Relaxed point defects in AlIn4As5 (I-4)

Each is one defect in a periodic cell, named by the atoms that it adds and removes. Nearby atoms may have rearranged, and its site needn't be the most stable one. Unless it was free, the lattice is the bulk crystal's, which may come from another functional.

One As vacancy (Al5As24In20, charge -3), relaxed in r2SCAN:
49
Lattice="0 9.5085 0 -9.5085 0 0 -4.7543 4.7543 15.0494" pbc="T T T"
In -3.793 1.908 0.017
In -1.964 5.785 0.036
In -5.719 7.588 0.043
In -7.539 3.734 0.051
Al -9.513 9.514 0.1
As -8.708 1.885 1.53
As -2.982 3.869 1.54
As -0.808 7.641 1.518
As -6.552 5.641 1.576
As -4.758 9.513 1.566
Al -4.754 4.755 2.999
In -2.759 8.566 3.071
In -6.756 10.455 3.081
In -10.441 3.44 3.212
In -8.642 6.051 3.229
As -5.801 3.03 4.474
As -3.703 6.482 4.472
As -7.765 8.432 4.538
As -1.75 10.583 4.543
In -7.972 4.286 5.832
In -11.024 5.217 5.8
In -3.829 1.98 5.967
In -5.684 7.527 5.963
Al -9.501 9.514 5.981
As -10.411 7.591 7.28
As -8.589 11.426 7.295
As -4.744 9.501 7.464
As -2.959 3.845 7.642
As -6.522 5.672 7.67
In -12.298 8.493 8.926
In -6.706 10.508 8.921
In -8.54 6.752 8.971
In -10.468 12.266 8.966
Al -4.736 4.759 9.058
As -5.633 12.428 10.438
As -9.501 4.752 10.469
As -3.848 6.587 10.458
As -7.679 8.657 10.607
As -11.322 10.357 10.605
In -7.577 3.801 12.004
In -11.421 5.69 12.019
Al -9.502 9.509 12.037
In -5.715 7.595 12.06
In -13.295 11.418 12.056
As -10.39 7.674 13.433
As -8.636 11.354 13.436
As -6.556 5.625 13.648
As -4.747 9.507 13.596
As -12.452 13.38 13.654

One As vacancy (Al5As24In20, charge +1), relaxed in r2SCAN:
49
Lattice="0 9.5085 0 -9.5085 0 0 -4.7543 4.7543 15.0494" pbc="T T T"
In -3.763 1.929 0.029
In -5.744 7.583 0.017
Al -9.509 9.513 0.051
As -8.617 1.851 1.466
As -0.88 7.655 1.457
As -4.747 9.502 1.516
As -2.896 3.887 1.631
As -6.576 5.609 1.618
Al -4.738 4.751 3.016
In -2.792 8.594 3.006
In -6.699 10.423 3.007
In -10.414 2.938 3.115
In -8.551 6.601 3.073
As -5.726 2.952 4.403
As -3.788 6.567 4.408
As -7.685 8.549 4.637
As -1.818 10.469 4.633
In -7.764 3.866 5.864
In -11.316 5.658 5.926
In -3.853 1.954 6.028
In -5.666 7.54 6.045
Al -9.513 9.51 6.016
As -10.376 7.662 7.391
As -8.638 11.361 7.377
As -4.754 9.505 7.516
As -2.901 3.861 7.566
As -6.624 5.609 7.55
Al -4.757 4.752 8.964
In -8.533 6.696 9.029
In -12.332 8.513 9.004
In -6.69 10.505 8.997
In -10.473 12.311 9.027
As -3.877 6.553 10.419
As -5.638 12.464 10.416
As -9.506 4.749 10.524
As -7.684 8.635 10.598
As -11.32 10.375 10.61
In -11.436 5.713 12.034
In -5.716 7.572 12.035
Al -9.495 9.508 12.033
In -13.303 11.444 12.024
In -7.571 13.309 12.041
As -10.377 7.693 13.461
As -4.75 9.511 13.537
As -8.633 11.33 13.466
As -12.46 13.381 13.646
As -6.557 5.638 13.656
In -12.323 8.531 15.033
In -6.693 10.479 15.037

One As vacancy (Al5As24In20, charge -1), relaxed in r2SCAN:
49
Lattice="0 9.5085 0 -9.5085 0 0 -4.7543 4.7543 15.0494" pbc="T T T"
In -3.779 1.924 0
In -7.619 3.733 0.041
In -1.898 5.766 0.032
In -5.735 7.572 0.009
Al -9.51 9.499 0.194
As -4.751 9.502 1.502
As -8.757 1.936 1.628
As -2.91 3.869 1.565
As -6.591 5.619 1.567
As -0.75 7.556 1.625
Al -4.746 4.752 2.927
In -6.706 0.965 3.005
In -2.795 8.533 3.002
In -1.135 3.167 3.429
In -8.361 6.319 3.441
As -5.615 2.945 4.381
As -3.894 6.566 4.388
As -7.679 8.61 4.622
As -1.838 10.404 4.627
In -7.633 4.182 5.614
In -1.856 5.344 5.611
In -5.693 7.604 6.049
Al -9.507 9.519 6.019
In -3.816 1.924 6.052
As -10.417 7.532 7.226
As -8.597 11.51 7.226
As -2.923 3.872 7.59
As -6.578 5.662 7.601
As -4.75 9.514 7.56
In -12.274 8.463 8.942
In -6.746 10.557 8.937
Al -4.751 4.758 8.993
In -8.589 6.704 8.972
In -10.431 12.325 8.965
As -3.856 6.561 10.433
As -5.638 12.458 10.42
As -9.504 4.754 10.528
As -7.71 8.642 10.565
As -11.291 10.377 10.564
In -5.727 7.573 12.025
Al -9.501 9.505 12.035
In -13.286 11.428 12.016
In -7.559 13.312 12.045
In -11.446 5.694 12.053
As -10.417 7.694 13.464
As -4.752 9.505 13.529
As -8.611 11.33 13.463
As -6.531 5.619 13.688
As -12.487 13.382 13.682

One As vacancy (Al5As24In20, charge -2, atomic moments summing to 0.5 μB), relaxed in r2SCAN:
49
Lattice="0 9.5085 0 -9.5085 0 0 -4.7543 4.7543 15.0494" pbc="T T T"
In -3.786 1.926 0.006
In -1.929 5.785 0.025
In -5.729 7.58 0.028
In -7.581 3.747 0.051
Al -9.521 9.527 0.149
As -4.76 9.518 1.528
As -8.737 1.931 1.593
As -2.946 3.883 1.55
As -6.581 5.639 1.581
As -0.789 7.617 1.556
In -6.728 0.963 3.047
Al -4.754 4.76 2.962
In -2.783 8.563 3.026
In -10.559 3.31 3.348
In -8.548 6.185 3.342
As -5.693 2.988 4.434
As -3.803 6.538 4.424
As -7.723 8.513 4.567
As -1.785 10.492 4.587
In -7.796 4.198 5.723
In -11.223 5.282 5.675
In -3.815 1.94 6.014
In -5.696 7.564 6.004
Al -9.492 9.504 5.998
As -10.403 7.541 7.242
As -8.586 11.447 7.272
As -4.744 9.499 7.514
As -2.932 3.85 7.618
As -6.541 5.658 7.634
In -12.277 8.465 8.928
In -6.72 10.521 8.94
Al -4.735 4.756 9.027
In -8.557 6.713 8.968
In -10.438 12.292 8.969
As -3.845 6.57 10.448
As -5.631 12.441 10.431
As -9.499 4.75 10.503
As -7.696 8.639 10.586
As -11.306 10.363 10.579
In -7.563 3.802 12.028
In -11.428 5.692 12.042
In -5.719 7.585 12.038
Al -9.502 9.506 12.032
In -13.285 11.427 12.038
As -8.627 11.342 13.446
As -10.408 7.69 13.451
As -4.749 9.509 13.559
As -6.545 5.631 13.664
As -12.471 13.389 13.675

One As vacancy (Al5As24In20, charge -4, atomic moments summing to 0.5 μB), relaxed in r2SCAN:
49
Lattice="0 9.5085 0 -9.5085 0 0 -4.7543 4.7543 15.0494" pbc="T T T"
In -3.787 1.93 0.043
In -7.54 3.744 0.065
In -1.965 5.756 0.056
In -5.732 7.551 0.069
Al -9.508 9.496 0.066
As -8.679 1.836 1.479
As -0.823 7.653 1.485
As -2.925 3.845 1.601
As -6.611 5.642 1.635
As -4.756 9.503 1.553
Al -4.753 4.751 2.994
In -2.769 8.547 3.07
In -6.737 10.462 3.077
In -10.296 3.37 3.281
In -8.762 6.099 3.322
As -5.742 3.005 4.465
As -3.767 6.504 4.468
As -1.743 10.533 4.549
As -7.769 8.483 4.551
In -8.01 4.197 5.719
In -10.991 5.346 5.715
In -3.788 1.982 5.962
In -5.722 7.533 5.967
Al -9.497 9.526 6.007
As -10.411 7.632 7.324
As -8.589 11.432 7.319
As -4.745 9.511 7.466
As -2.939 3.902 7.596
As -6.551 5.628 7.629
In -12.302 8.517 8.939
In -6.712 10.507 8.925
In -10.485 12.297 8.948
Al -4.739 4.764 9.024
In -8.527 6.74 8.96
As -5.631 12.438 10.431
As -9.502 4.756 10.478
As -3.85 6.585 10.451
As -7.675 8.65 10.609
As -11.319 10.38 10.607
In -11.424 5.697 12.024
Al -9.501 9.51 12.033
In -7.58 13.301 12.011
In -5.72 7.585 12.059
In -13.3 11.415 12.051
As -10.391 7.684 13.439
As -8.634 11.339 13.446
As -6.566 5.626 13.647
As -4.749 9.502 13.592
As -12.445 13.362 13.643

One Al vacancy (Al4As25In20, charge -3), relaxed in r2SCAN:
49
Lattice="0 9.5085 0 -9.5085 0 0 -4.7543 4.7543 15.0494" pbc="T T T"
In -7.622 3.748 0.102
In -1.885 5.765 0.094
As -0.813 7.878 1.24
As -8.7 1.656 1.27
As -4.76 9.51 1.49
As -2.943 3.823 1.584
As -6.563 5.692 1.589
In -6.765 1.027 2.903
In -10.368 2.804 2.924
In -8.657 6.726 2.905
In -2.744 8.498 2.892
Al -4.751 4.762 2.977
As -5.635 2.94 4.407
As -3.864 6.586 4.405
As -9.504 4.768 4.498
As -7.704 8.624 4.557
As -1.808 10.399 4.56
In -3.774 1.924 5.99
In -7.567 3.805 5.995
In -1.94 5.715 5.995
In -5.741 7.584 5.985
Al -9.511 9.512 5.983
As -10.407 7.704 7.427
As -8.61 11.321 7.423
As -4.755 9.506 7.523
As -2.943 3.86 7.614
As -6.561 5.652 7.619
In -8.556 6.69 9.045
In -10.467 12.321 9.044
Al -4.754 4.753 9.06
In -12.343 8.519 9.063
In -6.682 10.491 9.058
As -9.51 4.751 10.535
As -3.874 6.554 10.493
As -5.639 12.457 10.486
As -7.684 8.615 10.636
As -11.329 10.39 10.634
In -7.552 3.894 12.126
In -11.467 5.607 12.127
Al -9.509 9.504 12.065
In -13.242 11.509 12.145
In -5.786 7.484 12.156
As -10.451 7.7 13.46
As -4.757 9.499 13.548
As -8.569 11.312 13.457
As -6.408 5.549 13.8
As -12.609 13.441 13.78
In -8.506 6.646 14.95
In -10.516 12.367 14.946

One Al vacancy (Al4As25In20, charge -2, atomic moments summing to 0.6 μB), relaxed in r2SCAN:
49
Lattice="0 9.5085 0 -9.5085 0 0 -4.7543 4.7543 15.0494" pbc="T T T"
In -7.611 3.742 0.118
In -1.894 5.768 0.094
As -0.843 7.904 1.21
As -8.723 1.654 1.251
As -4.785 9.502 1.509
As -2.939 3.844 1.604
As -6.575 5.703 1.586
In -6.783 1.036 2.914
In -10.358 2.809 2.938
In -8.655 6.757 2.901
In -2.748 8.495 2.908
Al -4.761 4.772 2.992
As -5.649 2.948 4.406
As -3.867 6.589 4.41
As -9.506 4.791 4.486
As -7.713 8.637 4.556
As -1.817 10.406 4.557
In -3.78 1.928 5.992
In -7.576 3.814 5.996
In -1.936 5.716 5.999
In -5.743 7.585 5.982
Al -9.518 9.517 5.987
As -10.399 7.702 7.428
As -8.608 11.321 7.422
As -4.757 9.505 7.514
As -2.935 3.86 7.615
As -6.559 5.655 7.614
In -8.547 6.687 9.043
In -12.336 8.526 9.047
In -10.456 12.313 9.046
Al -4.749 4.749 9.054
In -6.683 10.468 9.052
As -9.491 4.748 10.543
As -3.843 6.548 10.477
As -5.625 12.434 10.467
As -11.314 10.378 10.634
As -7.668 8.592 10.653
In -11.452 5.596 12.123
In -5.708 7.508 12.142
Al -9.499 9.483 12.069
In -13.228 11.502 12.128
In -7.537 13.326 12.1
As -10.437 7.679 13.465
As -8.592 11.301 13.462
As -4.74 9.512 13.562
As -6.471 5.563 13.762
As -12.633 13.449 13.76
In -8.531 6.658 15.035
In -10.531 12.373 14.956

One In vacancy (Al5As25In19, charge -3), relaxed in r2SCAN:
49
Lattice="0 9.5085 0 -9.5085 0 0 -4.7543 4.7543 15.0494" pbc="T T T"
Al -9.476 0.053 0.081
In -5.759 7.48 0.095
As -8.544 2.029 1.198
As -6.658 5.428 1.449
As -0.88 7.661 1.396
As -4.765 9.538 1.469
As -2.953 3.872 1.59
In -6.806 1.011 2.868
In -10.408 2.762 2.879
Al -4.822 4.827 2.931
In -8.43 6.653 2.926
In -2.817 8.56 2.957
As -5.656 2.947 4.364
As -3.852 6.579 4.417
As -9.516 4.745 4.459
As -7.702 8.639 4.573
As -1.813 10.415 4.591
In -3.816 1.941 5.98
In -7.579 3.795 5.974
In -1.916 5.713 5.994
In -5.729 7.592 5.993
Al -9.512 9.509 6.004
As -10.395 7.697 7.441
As -8.619 11.33 7.433
As -4.745 9.511 7.526
As -2.941 3.858 7.608
As -6.565 5.642 7.608
In -6.69 10.47 9.048
Al -4.747 4.761 9.05
In -8.538 6.677 9.059
In -12.327 8.539 9.07
In -10.488 12.308 9.064
As -3.864 6.56 10.484
As -5.63 12.444 10.465
As -9.529 4.749 10.559
As -7.677 8.609 10.639
As -11.336 10.396 10.673
In -5.669 7.672 12.148
Al -9.527 9.418 12.096
In -7.575 13.298 12.079
In -11.401 5.808 12.157
In -3.868 11.335 12.177
As -8.631 11.299 13.465
As -10.616 7.84 13.606
As -6.561 5.655 13.658
As -12.448 13.36 13.652
As -4.492 9.353 13.768
In -8.639 6.764 14.955
In -6.597 10.394 14.953

One In vacancy (Al5As25In19, charge -2, atomic moments summing to 0.5 μB), loosely relaxed in r2SCAN:
49
Lattice="0 9.5085 0 -9.5085 0 0 -4.7543 4.7543 15.0494" pbc="T T T"
Al -9.494 0.066 0.051
In -5.734 7.47 0.089
As -8.573 2.053 1.178
As -6.661 5.419 1.431
As -0.871 7.7 1.41
As -4.768 9.516 1.472
As -2.96 3.863 1.595
In -6.78 1.037 2.869
In -10.412 2.768 2.9
Al -4.824 4.818 2.945
In -8.432 6.651 2.934
In -2.818 8.557 2.98
As -5.665 2.952 4.378
As -3.875 6.59 4.41
As -9.523 4.752 4.465
As -7.696 8.652 4.546
As -1.811 10.416 4.585
In -3.812 1.944 5.978
In -7.59 3.797 5.982
In -1.928 5.713 5.988
In -5.732 7.603 5.996
Al -9.504 9.507 5.998
As -10.392 7.694 7.431
As -8.622 11.329 7.436
As -4.751 9.52 7.524
As -2.942 3.857 7.6
As -6.564 5.641 7.609
Al -4.744 4.74 9.051
In -8.529 6.676 9.055
In -12.326 8.538 9.055
In -6.695 10.473 9.051
In -10.487 12.324 9.059
As -3.854 6.552 10.463
As -5.626 12.421 10.487
As -9.518 4.758 10.563
As -7.669 8.604 10.655
As -11.316 10.393 10.652
In -11.407 5.801 12.145
In -5.666 7.601 12.121
Al -9.518 9.433 12.1
In -7.575 13.29 12.075
In -13.306 11.347 12.173
As -8.58 11.288 13.471
As -10.658 7.862 13.598
As -6.613 5.653 13.656
As -4.519 9.322 13.74
As -12.433 13.363 13.661
In -8.669 6.761 14.986
In -6.588 10.407 15.031

One interstitial As atom (Al5As26In20, charge +1), relaxed in r2SCAN:
51
Lattice="0 9.5085 0 -9.5085 0 0 -4.7543 4.7543 15.0494" pbc="T T T"
As -8.66 1.825 1.329
As -0.93 7.702 1.359
As -4.661 9.463 1.411
As -6.553 5.642 1.548
As -2.882 3.829 1.618
In -6.684 0.872 2.716
Al -4.727 4.775 2.935
In -8.614 6.592 2.862
In -2.821 8.504 3.018
In -10.416 2.745 3.067
As -5.592 2.951 4.415
As -3.841 6.53 4.42
As -9.532 4.765 4.503
As -7.655 8.432 4.577
As -1.868 10.369 4.613
As -7.439 10.856 5.337
In -3.78 1.954 6.046
In -1.921 5.74 6.028
In -5.649 7.542 6.034
Al -9.585 9.511 6.002
In -7.599 4.043 6.093
As -10.399 7.704 7.45
As -4.773 9.529 7.518
As -2.947 3.895 7.613
As -8.639 11.38 7.582
As -6.526 5.732 7.732
In -2.847 8.564 9.013
Al -4.721 4.756 9.081
In -8.569 6.727 9.08
In -6.673 10.469 9.093
In -10.589 12.384 9.133
As -3.829 6.584 10.456
As -5.618 12.453 10.462
As -9.497 4.766 10.559
As -11.333 10.376 10.642
As -7.673 8.613 10.66
In -5.691 7.557 12.038
Al -9.497 9.507 12.036
In -7.56 13.291 12.035
In -11.43 5.728 12.055
In -13.298 11.433 12.052
As -8.6 11.309 13.434
As -10.383 7.7 13.452
As -4.758 9.503 13.535
As -6.569 5.641 13.606
As -12.443 13.368 13.617
Al -4.767 4.742 14.993
In -8.506 6.722 15.022
In -12.321 8.556 15
In -6.699 10.438 15.036
In -10.463 12.311 14.986

One interstitial As atom (Al5As26In20, charge +3), relaxed in r2SCAN:
51
Lattice="0 9.5085 0 -9.5085 0 0 -4.7543 4.7543 15.0494" pbc="T T T"
As -8.65 1.868 1.359
As -0.903 7.738 1.391
As -4.714 9.506 1.463
As -2.926 3.856 1.571
As -6.54 5.644 1.58
In -6.697 0.976 2.809
Al -4.7 4.8 2.948
In -8.592 6.595 2.863
In -0.958 2.844 2.973
In -2.821 8.561 2.988
As -5.652 2.92 4.449
As -3.814 6.562 4.402
As -9.546 4.792 4.491
As -7.693 8.616 4.599
As -1.785 10.412 4.56
In -3.613 2.005 6.036
In -7.622 3.969 6.017
In -1.924 5.751 6.03
In -5.657 7.433 6.019
Al -9.58 9.512 6.03
As -6.609 10.477 6.017
As -10.402 7.706 7.444
As -4.751 9.524 7.526
As -8.6 11.345 7.456
As -2.901 3.919 7.644
As -6.574 5.667 7.694
Al -4.739 4.763 9.056
In -8.557 6.728 9.07
In -10.538 2.907 9.175
In -12.219 8.494 9.153
In -6.677 10.488 9.232
As -3.885 6.58 10.47
As -5.623 12.501 10.491
As -9.483 4.801 10.575
As -7.696 8.596 10.685
As -11.312 10.422 10.665
In -7.565 3.818 12.08
In -11.451 5.73 12.066
In -5.707 7.585 12.094
Al -9.49 9.529 12.08
In -13.302 11.463 12.077
As -10.395 7.706 13.444
As -8.597 11.344 13.461
As -6.56 5.658 13.649
As -4.744 9.529 13.555
As -12.438 13.38 13.639
Al -14.251 4.774 15.025
In -8.542 6.705 15.018
In -12.308 8.569 15.01
In -6.681 10.487 15.043
In -10.457 12.337 15.022

One interstitial As atom (Al5As26In20, charge -1), loosely relaxed in r2SCAN:
51
Lattice="0 9.5085 0 -9.5085 0 0 -4.7543 4.7543 15.0494" pbc="T T T"
Al -9.491 0.08 0.031
In -7.521 3.836 0
As -7.465 1.279 0.924
As -9.753 2.425 0.931
As -0.831 7.705 1.391
As -4.633 9.457 1.549
As -3.047 3.921 1.627
As -6.595 5.693 1.616
Al -4.815 4.804 3.024
In -8.56 6.704 3.018
In -2.721 8.494 3.007
In -1.136 2.875 3.247
In -6.521 10.398 3.238
As -5.62 2.992 4.505
As -3.852 6.575 4.451
As -9.501 4.799 4.588
As -7.705 8.572 4.693
As -1.85 10.34 4.705
In -3.803 1.931 6.091
In -7.57 3.812 6.07
In -1.94 5.732 6.061
In -5.698 7.548 6.06
Al -9.512 9.503 6.078
As -8.614 11.332 7.44
As -10.405 7.693 7.473
As -2.939 3.868 7.633
As -4.749 9.484 7.551
As -6.567 5.653 7.657
Al -4.752 4.76 9.045
In -6.694 10.446 9.011
In -10.477 12.324 9.021
In -8.554 6.684 9.063
In -12.331 8.518 9.065
As -5.679 12.441 10.372
As -9.55 4.744 10.515
As -3.867 6.556 10.472
As -7.655 8.608 10.611
As -11.29 10.383 10.584
In -3.798 11.434 11.911
Al -9.462 9.514 11.994
In -7.611 13.271 11.972
In -11.444 5.708 12.08
In -5.725 7.542 12.086
As -10.348 7.736 13.388
As -8.613 11.315 13.443
As -4.713 9.547 13.463
As -6.616 5.552 13.575
As -12.507 13.303 13.551
In -8.537 6.685 15.048
In -6.658 10.447 15.03
In -10.485 12.368 15.018

One interstitial As atom (Al5As26In20, charge -3), loosely relaxed in r2SCAN:
51
Lattice="0 9.5085 0 -9.5085 0 0 -4.7543 4.7543 15.0494" pbc="T T T"
In -3.77 1.907 0.039
Al -9.467 9.504 0.022
As -0.841 7.628 1.352
As -8.534 1.755 1.467
As -2.806 3.864 1.521
As -6.439 5.587 1.458
As -4.714 9.502 1.575
In -8.535 6.332 2.834
Al -4.539 4.891 2.886
In -10.457 2.712 3.03
In -2.684 8.555 3.018
In -6.642 10.432 3.238
As -5.459 3.185 4.223
As -7.854 8.233 4.34
As -3.781 6.644 4.421
As -9.483 4.588 4.538
As -1.744 10.36 4.679
In -5.792 7.653 5.945
In -3.855 1.936 5.967
In -11.361 5.734 6.014
Al -9.253 9.66 6.047
As -6.955 10.537 5.976
In -7.561 3.591 6.125
As -10.257 7.741 7.378
As -3.061 3.944 7.596
As -6.59 5.646 7.58
As -4.608 9.446 7.617
As -9.184 11.539 7.78
In -6.876 10.58 8.78
Al -4.807 4.835 9.021
In -8.524 6.686 9.011
In -12.157 8.538 9.01
In -10.875 12.46 9.349
As -3.82 6.593 10.449
As -5.671 12.447 10.37
As -9.537 4.836 10.607
As -7.677 8.674 10.571
As -11.413 10.341 10.808
In -7.551 3.817 11.993
In -5.722 7.589 11.989
Al -9.475 9.523 12.038
In -11.451 5.763 12.084
In -3.905 11.431 12.075
As -8.609 11.366 13.413
As -10.344 7.694 13.466
As -6.532 5.646 13.637
As -4.746 9.46 13.567
As -12.451 13.368 13.621
In -12.288 8.471 15.047
In -6.69 10.479 14.973
In -10.448 12.382 15.042

One interstitial As atom (Al5As26In20, charge +2, atomic moments summing to 0.5 μB), loosely relaxed in r2SCAN:
51
Lattice="0 9.5085 0 -9.5085 0 0 -4.7543 4.7543 15.0494" pbc="T T T"
As -8.615 1.863 1.383
As -0.893 7.742 1.38
As -4.72 9.536 1.474
As -2.909 3.891 1.566
As -6.513 5.664 1.555
In -8.598 6.544 2.838
In -6.673 1 2.906
In -0.956 2.841 2.971
Al -4.712 4.774 2.968
In -2.805 8.589 2.98
As -5.622 2.969 4.395
As -3.788 6.576 4.366
As -9.509 4.756 4.503
As -7.723 8.561 4.516
As -1.808 10.435 4.574
In -3.732 1.983 6.003
In -7.558 3.864 5.992
In -1.913 5.734 6.001
In -5.634 7.415 5.999
Al -9.591 9.509 6.019
As -6.812 10.152 6.263
As -10.402 7.699 7.433
As -8.677 11.396 7.497
As -2.944 3.914 7.603
As -4.691 9.512 7.565
As -6.582 5.648 7.663
Al -4.738 4.793 9.038
In -8.541 6.739 9.04
In -12.211 8.499 9.149
In -10.598 2.943 9.166
In -6.673 10.51 9.243
As -3.861 6.582 10.476
As -5.605 12.527 10.492
As -9.479 4.818 10.561
As -7.693 8.603 10.679
As -11.311 10.434 10.664
In -7.557 3.841 12.069
In -11.428 5.747 12.071
In -5.694 7.593 12.086
Al -9.487 9.547 12.075
In -13.29 11.473 12.083
As -10.386 7.726 13.448
As -8.596 11.369 13.449
As -4.737 9.539 13.553
As -12.425 13.399 13.639
As -6.555 5.675 13.653
Al -14.235 4.794 15.032
In -8.53 6.731 15.036
In -12.303 8.575 15.026
In -6.68 10.504 15.029
In -10.448 12.369 15.028

One interstitial As atom (Al5As26In20, charge -2, atomic moments summing to 0.6 μB), loosely relaxed in r2SCAN:
51
Lattice="0 9.5085 0 -9.5085 0 0 -4.7543 4.7543 15.0494" pbc="T T T"
In -3.768 1.908 0.018
In -7.531 3.722 -0.001
Al -9.46 9.492 0.017
As -0.839 7.635 1.365
As -8.539 1.757 1.456
As -2.8 3.847 1.516
As -6.407 5.573 1.458
As -4.718 9.508 1.561
In -8.482 6.374 2.803
Al -4.534 4.837 2.905
In -10.444 2.721 3.022
In -2.712 8.546 3.009
In -6.667 10.433 3.189
As -5.481 3.14 4.276
As -3.779 6.614 4.418
As -7.813 8.245 4.385
As -9.494 4.64 4.499
As -1.775 10.368 4.656
In -3.824 1.951 5.987
In -11.366 5.73 6.01
In -5.774 7.567 5.951
Al -9.365 9.599 6.037
As -7.158 10.554 5.967
In -7.604 3.656 6.065
As -10.301 7.724 7.401
As -3.007 3.928 7.611
As -6.593 5.619 7.601
As -4.715 9.479 7.557
As -9.122 11.494 7.784
In -6.865 10.562 8.882
Al -4.784 4.815 9.025
In -8.518 6.706 9.017
In -12.233 8.579 8.971
In -10.773 3.038 9.37
As -3.824 6.608 10.428
As -5.647 12.447 10.392
As -7.669 8.656 10.601
As -9.497 4.886 10.659
As -11.376 10.375 10.733
In -7.522 3.808 12.021
In -5.706 7.577 12.007
Al -9.485 9.524 12.032
In -11.473 5.78 12.09
In -3.857 11.416 12.064
As -8.596 11.356 13.417
As -10.353 7.704 13.463
As -6.518 5.645 13.648
As -4.727 9.463 13.563
As -12.44 13.361 13.617
In -6.671 10.475 14.978
In -10.431 12.379 15.035

One interstitial Al atom (Al6As25In20, charge +3), relaxed in r2SCAN:
51
Lattice="0 9.5085 0 -9.5085 0 0 -4.7543 4.7543 15.0494" pbc="T T T"
Al -9.495 0.016 0.038
In -3.802 1.952 0.048
In -1.93 5.73 0.049
In -5.7 7.569 0.01
In -7.559 3.818 0.05
As -8.613 1.837 1.426
As -0.887 7.715 1.418
As -4.748 9.508 1.507
As -2.928 3.867 1.611
As -6.558 5.667 1.616
In -6.682 0.971 2.978
In -0.963 2.82 3.015
Al -4.741 4.77 2.998
In -8.548 6.713 2.984
In -2.803 8.569 2.99
As -5.647 2.955 4.418
As -3.817 6.573 4.392
As -9.531 4.796 4.49
As -7.716 8.651 4.571
As -1.814 10.393 4.622
In -5.714 7.589 5.836
In -7.632 3.766 5.913
In -3.759 2.003 5.961
In -1.953 5.698 6.007
Al -9.484 9.543 6.009
As -10.396 7.702 7.37
As -8.636 11.376 7.432
As -2.931 3.85 7.627
As -6.541 5.717 7.649
As -4.776 9.446 7.59
Al -4.723 4.707 9.036
In -8.706 6.647 9.04
In -12.168 8.611 9.042
In -6.721 10.667 9.033
In -10.477 12.344 9.045
Al -5.729 7.648 9.065
As -3.889 6.618 10.427
As -5.622 12.496 10.507
As -9.523 4.736 10.578
As -7.582 8.593 10.573
As -11.272 10.435 10.663
Al -9.484 9.533 12.077
In -13.275 11.443 12.07
In -7.57 13.314 12.092
In -11.36 5.698 12.179
In -5.691 7.574 12.267
As -10.381 7.738 13.474
As -8.582 11.323 13.469
As -4.722 9.559 13.602
As -6.591 5.622 13.705
As -12.457 13.365 13.66

One interstitial In atom (Al5As25In21, charge +3), relaxed in r2SCAN:
51
Lattice="0 9.5085 0 -9.5085 0 0 -4.7543 4.7543 15.0494" pbc="T T T"
Al -9.498 0.013 0.038
In -5.705 7.577 0.025
In -3.798 1.956 0.054
In -7.574 3.814 0.063
In -1.93 5.724 0.052
As -8.612 1.827 1.428
As -0.885 7.711 1.416
As -4.745 9.511 1.509
As -2.931 3.867 1.614
As -6.565 5.671 1.615
In -6.676 0.965 2.978
In -0.963 2.813 3.001
Al -4.746 4.78 2.988
In -8.546 6.719 2.986
In -2.801 8.567 2.982
As -5.655 2.967 4.393
As -3.808 6.572 4.383
As -9.542 4.791 4.469
As -7.712 8.65 4.574
As -1.805 10.391 4.608
In -5.699 7.589 5.83
In -3.731 2.069 5.904
In -7.66 3.736 5.883
In -1.94 5.71 6
Al -9.483 9.538 6.006
As -10.375 7.696 7.365
As -8.642 11.364 7.427
As -4.706 9.54 7.504
As -2.904 3.859 7.616
As -6.554 5.623 7.589
Al -4.706 4.686 9.026
In -12.151 8.602 9.035
In -6.723 10.677 9.032
In -10.474 12.333 9.047
In -8.709 6.634 9.056
In -5.742 7.682 9.07
As -3.804 6.556 10.475
As -5.625 12.497 10.51
As -9.522 4.719 10.588
As -7.685 8.639 10.654
As -11.299 10.44 10.667
Al -9.549 9.566 12.129
In -13.291 11.445 12.073
In -7.57 13.306 12.097
In -11.326 5.682 12.219
In -5.703 7.573 12.275
As -10.391 7.739 13.504
As -8.59 11.336 13.493
As -4.725 9.558 13.606
As -6.596 5.616 13.71
As -12.459 13.355 13.671

One interstitial In atom (Al5As25In21, charge +1), relaxed in r2SCAN:
51
Lattice="0 9.5085 0 -9.5085 0 0 -4.7543 4.7543 15.0494" pbc="T T T"
In -7.557 3.792 0.028
In -1.944 5.714 0.032
In -3.849 1.939 0.057
In -5.663 7.561 0.055
Al -9.504 9.508 0.075
As -8.608 1.828 1.429
As -0.892 7.685 1.437
As -4.753 9.503 1.548
As -2.943 3.854 1.606
As -6.566 5.647 1.611
In -6.695 0.959 3.016
In -0.958 2.813 2.999
Al -4.753 4.752 3.009
In -8.547 6.694 3.005
In -2.814 8.544 3.02
As -5.659 2.944 4.406
As -3.859 6.563 4.414
As -9.502 4.75 4.473
As -7.684 8.611 4.588
As -1.825 10.403 4.584
Al -9.508 9.515 5.941
In -3.8 1.943 5.981
In -7.56 3.85 5.971
In -1.94 5.656 5.962
In -5.71 7.562 5.988
As -10.257 7.609 7.298
As -8.757 11.414 7.313
As -4.75 9.505 7.475
As -2.968 3.862 7.593
As -6.541 5.643 7.604
In -12.126 8.445 8.85
In -6.885 10.566 8.852
In -10.529 2.852 9.031
Al -4.75 4.755 9.026
In -8.501 6.655 9.029
As -9.509 4.751 10.535
As -3.855 6.567 10.46
In -4.749 9.501 10.516
As -5.65 12.453 10.454
As -7.723 8.618 10.61
As -11.291 10.393 10.618
In -11.412 5.752 12.037
In -7.6 13.265 12.033
Al -9.503 9.511 12.054
In -5.829 7.398 12.217
In -13.195 11.611 12.211
As -10.394 7.71 13.463
As -8.616 11.312 13.469
As -4.751 9.505 13.591
As -6.651 5.51 13.763
As -12.366 13.495 13.753
